Relaxed structures from a DFT study of Mo(CO)6 adsorbed on bare InP(110)

They can include metastable forms and reference structures, such as a clean host or a free molecule. Learned potentials proposed many of the starting structures, and made any amorphous part.

A slab (C6In30MoO6P30), relaxed in r2SCAN+rVV10 with the first 24 atoms held:
73
Lattice="12.4857 0 0 0 11.7716 0 0 0 30" pbc="T T F"
P 2.082 1.655 5
P 6.243 1.657 5.001
P 10.404 1.655 5
P 2.081 7.543 5.002
P 6.243 7.545 5.001
P 10.405 7.543 5.002
In 0 0.414 5.651
In 4.163 0.413 5.651
In 8.323 0.413 5.651
In 0 6.3 5.651
In 4.162 6.301 5.651
In 8.323 6.301 5.651
In 2.083 2.927 7.23
In 6.243 2.928 7.231
In 10.403 2.927 7.23
In 2.08 8.813 7.234
In 6.243 8.815 7.232
In 10.406 8.813 7.234
P 0 4.403 7.308
P 4.162 4.407 7.311
P 8.323 4.407 7.311
P 0 10.293 7.313
P 4.161 10.292 7.313
P 8.325 10.292 7.313
In 0 0.01 9.392
In 4.162 0.015 9.387
In 8.324 0.009 9.392
P 2.08 1.51 9.392
P 6.243 1.51 9.392
P 10.404 1.507 9.388
In -0.001 5.896 9.383
In 4.162 5.895 9.392
In 8.324 5.9 9.386
P 2.081 7.394 9.391
P 6.242 7.395 9.389
P 10.405 7.397 9.395
In 10.404 2.939 11.535
P 0.003 4.407 11.453
P 4.162 4.408 11.475
P 8.32 4.408 11.454
In 2.081 8.816 11.547
In 6.241 8.816 11.546
P 4.161 10.293 11.459
P 8.328 10.288 11.469
P 12.481 10.289 11.469
In 2.08 2.93 11.55
In 6.243 2.93 11.55
In 10.405 8.8 11.567
In 0.007 0.412 13.124
In 4.161 0.407 13.122
In 8.316 0.411 13.124
In 0.012 6.275 13.142
In 4.161 6.309 13.131
In 8.309 6.275 13.143
P 2.084 1.652 13.783
P 6.239 1.651 13.783
P 10.404 1.654 13.761
P 10.404 7.515 13.783
P 2.08 7.551 13.774
P 6.241 7.552 13.774
O 0.117 4.506 15.205
O 8.208 4.52 15.208
C 8.992 4.397 16.04
C 11.82 4.385 16.037
O 10.388 1.063 17.37
C 10.395 2.201 17.389
Mo 10.406 4.265 17.49
C 10.419 6.318 17.645
O 10.426 7.452 17.753
C 8.93 4.199 18.935
C 11.883 4.176 18.934
O 0.22 4.135 19.721
O 8.107 4.172 19.722

A slab (C6In30MoO6P30), relaxed in r2SCAN+rVV10 with the first 24 atoms held:
73
Lattice="12.4857 0 0 0 11.7716 0 0 0 30" pbc="T T F"
P 2.082 1.655 5
P 6.243 1.657 5.001
P 10.404 1.655 5
P 2.081 7.543 5.002
P 6.243 7.545 5.001
P 10.405 7.543 5.002
In 0 0.414 5.651
In 4.163 0.413 5.651
In 8.323 0.413 5.651
In 0 6.3 5.651
In 4.162 6.301 5.651
In 8.323 6.301 5.651
In 2.083 2.927 7.23
In 6.243 2.928 7.231
In 10.403 2.927 7.23
In 2.08 8.813 7.234
In 6.243 8.815 7.232
In 10.406 8.813 7.234
P 0 4.403 7.308
P 4.162 4.407 7.311
P 8.323 4.407 7.311
P 0 10.293 7.313
P 4.161 10.292 7.313
P 8.325 10.292 7.313
In 0 0.016 9.386
In 4.162 0.01 9.393
In 8.325 0.014 9.388
P 2.083 1.51 9.389
P 6.243 1.51 9.39
P 10.405 1.514 9.395
In 0.001 5.891 9.388
In 4.163 5.9 9.386
In 8.324 5.894 9.391
P 2.08 7.393 9.393
P 6.245 7.395 9.392
P 10.406 7.39 9.388
In 2.084 2.93 11.547
In 6.243 2.928 11.549
P 4.164 4.407 11.46
P 8.329 4.401 11.47
P 12.483 4.401 11.468
In 2.08 8.816 11.55
In 10.406 8.825 11.532
P 0.004 10.295 11.454
P 4.162 10.293 11.475
P 8.322 10.294 11.458
In 10.405 2.914 11.57
In 6.245 8.816 11.55
In 0.014 0.389 13.145
In 4.163 0.421 13.131
In 0.008 6.296 13.122
In 4.163 6.293 13.122
In 8.317 6.297 13.123
In 8.314 0.387 13.151
P 10.407 1.63 13.787
P 2.083 1.665 13.774
P 6.244 1.662 13.777
P 2.085 7.537 13.783
P 6.24 7.538 13.784
P 10.406 7.539 13.756
O 0.121 10.397 15.201
O 8.236 10.4 15.253
C 11.839 10.245 16.043
C 9.02 10.244 16.078
O 10.479 6.866 17.3
C 10.463 8.004 17.345
Mo 10.45 10.063 17.512
C 10.452 0.337 17.742
O 10.456 1.467 17.886
C 11.95 9.931 18.927
C 8.998 9.923 18.977
O 0.302 9.866 19.697
O 8.19 9.853 19.777

A slab (C6In30MoO6P30), relaxed in r2SCAN+rVV10 with the first 24 atoms held:
73
Lattice="12.4857 0 0 0 11.7716 0 0 0 30" pbc="T T F"
P 2.082 1.655 5
P 6.243 1.657 5.001
P 10.404 1.655 5
P 2.081 7.543 5.002
P 6.243 7.545 5.001
P 10.405 7.543 5.002
In 0 0.414 5.651
In 4.163 0.413 5.651
In 8.323 0.413 5.651
In 0 6.3 5.651
In 4.162 6.301 5.651
In 8.323 6.301 5.651
In 2.083 2.927 7.23
In 6.243 2.928 7.231
In 10.403 2.927 7.23
In 2.08 8.813 7.234
In 6.243 8.815 7.232
In 10.406 8.813 7.234
P 0 4.403 7.308
P 4.162 4.407 7.311
P 8.323 4.407 7.311
P 0 10.293 7.313
P 4.161 10.292 7.313
P 8.325 10.292 7.313
In 0 0.011 9.39
In 4.162 0.011 9.39
In 8.323 0.009 9.393
P 2.081 1.51 9.39
P 6.243 1.509 9.391
P 10.404 1.508 9.389
In 0 5.896 9.386
In 4.162 5.898 9.389
In 8.323 5.9 9.386
P 2.08 7.395 9.39
P 6.242 7.397 9.391
P 10.406 7.396 9.392
In 2.081 2.931 11.546
In 6.244 2.937 11.542
In 10.403 2.938 11.538
P 0.002 4.41 11.467
P 4.161 4.41 11.469
P 8.323 4.412 11.455
In 2.08 8.814 11.547
P 4.162 10.292 11.468
P 8.324 10.282 11.468
P 12.484 10.291 11.468
In 6.24 8.806 11.557
In 10.407 8.806 11.558
In 0.008 0.415 13.124
In 4.154 0.414 13.125
In 8.322 0.398 13.129
In -0.001 6.302 13.13
In 4.163 6.303 13.131
In 8.323 6.269 13.159
P 2.081 1.664 13.783
P 6.239 1.653 13.764
P 10.407 1.653 13.758
P 2.08 7.544 13.78
P 6.244 7.538 13.784
P 10.403 7.536 13.785
O 8.309 4.452 15.139
C 8.352 3.732 16.034
O 8.332 11.583 16.145
C 8.367 0.819 16.689
O 11.621 2.572 17.472
C 10.485 2.576 17.569
Mo 8.43 2.59 17.715
O 5.232 2.6 17.778
C 6.372 2.595 17.77
C 8.496 4.332 18.808
O 8.534 5.294 19.421
C 8.516 1.54 19.49
O 8.566 0.977 20.48
